Relaxed structures: Ge0.875Sn0.125/Si0.0625Ge0.84375Sn0.09375 on Si0.25Ge0.75(001)

Each layer is strained to the substrate's lattice, and an alloy is one quasirandom cell.

Bulk Si0.0625Ge0.84375Sn0.09375, strained in its (001) plane (27 Ge, 2 Si and 3 Sn atoms), relaxed in r2SCAN+rVV10:
32
Lattice="7.9139 0 0 0 7.9139 0 0 0 11.64" pbc="T T T"
Ge 0.005 4.04 0.8
Ge 3.952 4.036 0.807
Ge 0 7.836 0.806
Ge 3.956 7.835 0.811
Ge 1.974 3.981 2.238
Ge 5.94 3.98 2.236
Ge 1.991 7.887 2.215
Ge 5.922 7.887 2.214
Ge 1.968 1.959 3.643
Ge 5.945 1.955 3.649
Ge 1.995 5.949 3.659
Ge 5.919 5.954 3.664
Si 0.004 1.882 5.02
Ge 0.004 6.024 5.018
Ge 3.953 1.972 5.107
Ge 3.953 5.939 5.099
Ge 0.03 0.005 6.513
Sn 7.913 3.946 6.498
Ge 3.956 3.977 6.533
Ge 3.93 7.892 6.545
Si 1.976 7.882 7.943
Ge 5.941 7.882 7.942
Ge 2.056 3.994 8.027
Ge 5.856 3.998 8.028
Ge 1.995 1.932 9.283
Ge 5.919 1.964 9.31
Ge 1.989 5.982 9.462
Ge 5.925 5.958 9.487
Sn 0.007 1.977 10.896
Sn 3.95 1.961 10.922
Ge 0.005 5.943 10.923
Ge 3.952 5.956 10.941

A superlattice of the two layers (85 Ge, 3 Si and 8 Sn atoms), relaxed in r2SCAN:
96
Lattice="7.9139 0 0 0 7.9139 0 0 0 35.1437" pbc="T T T"
Ge 7.909 0.012 0.707
Ge 3.976 3.942 0.749
Ge 7.895 3.943 0.696
Ge 3.968 0.012 0.763
Ge 1.959 3.97 2.115
Ge 5.957 3.954 2.192
Ge 1.96 7.899 2.164
Ge 5.96 7.908 2.192
Ge 1.895 2.004 3.516
Ge 6.025 1.973 3.614
Ge 1.984 5.905 3.608
Ge 5.935 5.931 3.657
Ge 0.053 1.999 5.078
Sn 3.912 1.994 5.089
Ge 0.026 5.912 5.064
Ge 3.936 5.903 5.109
Ge 0.105 7.9 6.462
Ge 0.027 3.969 6.556
Ge 3.832 7.828 6.58
Ge 3.942 4.022 6.675
Sn 5.961 0.047 7.995
Ge 5.976 3.937 8.017
Ge 1.948 3.992 8.097
Ge 1.931 7.87 8.082
Ge 1.9 1.972 9.479
Ge 6.03 2.074 9.553
Ge 1.955 5.933 9.608
Sn 5.931 5.869 9.704
Ge 0.029 1.998 11.055
Sn 3.944 1.993 11.067
Ge 0.105 5.926 11.163
Ge 3.832 5.919 11.188
Ge 0.024 0.008 12.534
Ge 0.048 3.956 12.558
Ge 3.933 7.854 12.648
Ge 3.908 4.014 12.68
Ge 5.975 3.993 13.997
Ge 5.971 7.875 14.006
Ge 1.935 3.964 14.093
Ge 1.942 7.906 14.058
Ge 6.023 1.982 15.379
Ge 1.887 1.972 15.463
Ge 1.951 5.939 15.538
Ge 5.963 5.928 15.51
Sn 3.979 1.991 16.937
Ge 7.89 1.974 16.945
Ge 3.964 5.921 16.956
Ge 7.906 5.935 16.994
Ge 7.901 0.011 18.413
Ge 7.902 3.942 18.415
Ge 3.967 7.835 18.442
Ge 3.968 4.031 18.502
Ge 1.985 7.909 19.841
Ge 1.956 3.954 19.884
Ge 5.959 3.959 19.914
Ge 5.927 7.905 19.862
Ge 5.942 1.947 21.337
Ge 1.973 1.953 21.317
Ge 1.972 5.953 21.286
Ge 5.943 5.959 21.312
Si 0.008 1.876 22.702
Ge 3.949 5.939 22.734
Ge 0.009 6.026 22.696
Ge 3.95 1.97 22.793
Ge 0.034 0.004 24.202
Sn 0.001 3.945 24.184
Ge 3.954 3.987 24.205
Ge 3.928 7.88 24.218
Si 1.982 7.879 25.631
Ge 5.937 7.879 25.629
Ge 2.062 3.997 25.719
Ge 5.851 4.002 25.719
Ge 2.004 1.929 26.977
Ge 5.912 1.962 27.008
Ge 1.996 5.987 27.163
Ge 5.921 5.963 27.191
Sn 3.948 1.947 28.64
Sn 0.011 1.978 28.594
Ge 0.01 5.947 28.624
Ge 3.951 5.971 28.663
Ge 0.013 4.045 30.145
Ge 3.949 4.037 30.151
Ge 0.006 7.836 30.157
Ge 3.954 7.837 30.212
Ge 1.979 3.989 31.597
Ge 5.939 3.986 31.573
Ge 1.966 7.884 31.617
Ge 5.95 7.886 31.599
Ge 1.948 1.983 33.026
Ge 5.97 1.981 33.007
Ge 5.931 5.932 33.037
Ge 1.986 5.931 33.065
Ge 3.968 1.976 34.436
Si 7.908 1.98 34.443
Ge 7.903 5.934 34.447
Ge 3.972 5.937 34.487
